Relaxed point defects in Bi3VO7 (P-1)

Each is one defect in a periodic cell, named by the atoms that it adds and removes. Nearby atoms may have rearranged, and its site needn't be the most stable one. Unless it was free, the lattice is the bulk crystal's, which may come from another functional.

One O vacancy (Bi24O55V8, charge -2, atomic moments summing to 1.7 μB), loosely relaxed in r2SCAN:
87
Lattice="5.5054 -8.5269 0.0891 5.9641 8.5668 0.0122 0.7191 2.1506 14.0241" pbc="T T T"
Bi 1.432 -1.05 0.594
O 3.857 -2.458 0.735
Bi 7.165 -1.059 0.668
O 9.61 -2.404 0.84
O 4.891 -5.106 1.182
O 2.97 0.521 1.211
O 5.884 0.628 1.206
O 5.035 3.399 1.166
O 5.668 -7.884 1.335
O 8.666 0.567 1.275
Bi 6.806 -6.19 1.935
V 4.325 -3.635 1.882
Bi 6.997 2.331 1.865
V 4.547 4.897 1.862
O 5.609 -2.996 2.855
O 3.2 4.589 2.921
O 5.846 5.449 2.854
O 1.968 -1.11 2.987
Bi 3.984 -0.156 2.999
Bi 9.753 -0.122 2.995
O 8.962 4.588 2.953
O 7.729 -1.069 3.061
O 5.97 1.891 3.735
O 3.113 1.596 3.789
O 5.791 -6.449 3.869
O 8.913 1.602 3.891
Bi 7.28 -2.635 4.375
Bi 7.501 5.934 4.374
Bi 4.35 3.042 4.844
Bi 10.097 3.098 4.912
O 3.139 -1.288 5.36
O 5.856 -1.162 5.408
O 6.051 7.35 5.372
O 8.789 -1.291 5.513
Bi 7.076 0.938 5.515
Bi 1.395 1.032 5.573
O 2.276 3.079 5.978
O 7.81 3.091 6.114
O 5.07 1.588 6.247
V 4.486 -1.697 6.366
O 10.899 1.775 6.41
V 4.682 6.804 6.358
O 4.554 -3.353 6.524
O 4.666 5.132 6.548
O 7.628 5.486 7.556
V 7.679 -4.487 7.664
V 7.722 3.838 7.711
O 7.132 0.601 7.805
O 4.328 -0.891 7.912
O 1.536 0.687 7.884
O 7.039 -2.937 8.033
O 10.12 -0.975 8.001
Bi 5.137 1.222 8.52
Bi 10.995 1.398 8.712
O 6.351 3.316 8.696
O 9.09 3.4 8.659
O 3.285 3.375 8.866
Bi 2.19 -0.911 9.246
Bi 7.91 -0.819 9.222
Bi 5.037 -4.041 9.51
Bi 4.885 4.793 9.687
O 6.227 0.131 10.3
O 3.438 0.535 10.26
O 9.136 0.665 10.311
O 6.565 8.734 10.383
Bi 2.497 2.333 10.909
O 8.895 -2.479 11.108
Bi 8.144 2.365 11.072
O 4.525 3.247 11.093
O 10.056 3.366 11.183
O 6.471 5.362 11.32
O 9.049 6.379 11.28
O 6.382 -3.63 11.409
Bi 5.14 -0.187 12.167
Bi 5.421 8.403 12.213
V 7.633 -2.805 12.254
V 7.782 5.922 12.305
O 3.423 1.682 12.843
O 7.044 -1.302 12.864
O 6.25 1.507 12.88
O 9.094 1.735 12.931
O 6.417 10.154 12.884
O 7.227 7.381 13.103
Bi 4.94 3.248 13.388
Bi 10.597 3.365 13.369
O 2.719 4.682 13.393
O 8.302 4.68 13.397

One O vacancy (Bi24O55V8, charge -1, atomic moments summing to 0.9 μB), loosely relaxed in r2SCAN:
87
Lattice="5.5054 -8.5269 0.0891 5.9641 8.5668 0.0122 0.7191 2.1506 14.0241" pbc="T T T"
Bi 1.489 -1.052 0.64
O 3.9 -2.427 0.736
Bi 7.226 -1.064 0.698
O 9.64 -2.41 0.808
O 5.037 3.396 1.12
O 4.884 -5.095 1.177
O 2.99 0.575 1.226
O 5.897 0.619 1.248
O 8.705 0.577 1.24
O 5.685 -7.858 1.277
Bi 6.971 2.366 1.839
V 4.598 4.906 1.842
Bi 6.802 -6.164 1.923
V 4.395 -3.599 1.883
O 5.742 -2.988 2.778
O 5.955 5.442 2.759
O 3.11 -3.896 3.007
O 1.998 -1.065 2.999
Bi 4.016 -0.08 3.006
Bi 9.783 -0.04 2.994
O 3.295 4.63 2.952
O 7.781 -1.043 3.068
O 5.92 2.003 3.741
O 5.743 -6.494 3.841
O 3.092 1.642 3.824
O 8.857 1.662 3.847
Bi 7.317 -2.605 4.383
Bi 7.541 5.945 4.352
Bi 4.318 3.067 4.895
Bi 10.072 3.079 4.935
O 6.051 7.362 5.334
O 3.112 -1.238 5.39
O 5.855 -1.146 5.374
Bi 1.354 0.989 5.516
Bi 7.058 0.976 5.522
O 8.79 -1.252 5.566
O 2.17 3.036 6.079
O 7.809 3.11 6.129
O 5.054 1.594 6.269
V 4.483 -1.664 6.354
O 10.8 1.638 6.366
V 4.711 6.883 6.375
O 4.538 -3.315 6.495
O 4.728 5.235 6.613
O 7.631 5.51 7.563
V 7.727 3.866 7.73
V 7.358 -4.86 7.849
O 7.132 0.627 7.797
O 4.369 -0.879 7.925
O 1.524 0.835 7.873
O 7.017 -3.227 7.996
O 10.193 -0.827 8.017
Bi 5.142 1.231 8.558
O 9.132 3.44 8.638
Bi 10.925 1.334 8.676
O 6.367 3.348 8.733
O 3.206 3.278 8.892
Bi 2.172 -0.859 9.208
Bi 7.883 -0.835 9.2
Bi 4.973 -3.957 9.572
Bi 4.803 4.767 9.679
O 6.255 0.112 10.306
O 3.435 0.497 10.299
O 9.089 0.589 10.266
O 6.54 8.751 10.346
O 8.763 -2.501 11.038
Bi 2.501 2.278 10.989
Bi 8.18 2.319 11.094
O 4.518 3.23 11.096
O 10.2 3.182 11.084
O 8.916 6.199 11.09
O 6.26 5.461 11.362
O 6.255 -3.579 11.54
Bi 5.185 -0.171 12.227
V 7.7 5.875 12.23
Bi 5.46 8.357 12.229
V 7.593 -2.787 12.285
O 7.086 -1.264 12.923
O 6.313 1.528 12.863
O 3.495 1.653 12.882
O 9.173 1.664 12.903
O 6.49 10.11 12.889
O 7.322 7.379 13.045
O 8.177 4.599 13.297
Bi 4.979 3.267 13.395
Bi 10.683 3.302 13.352
O 2.741 4.692 13.388
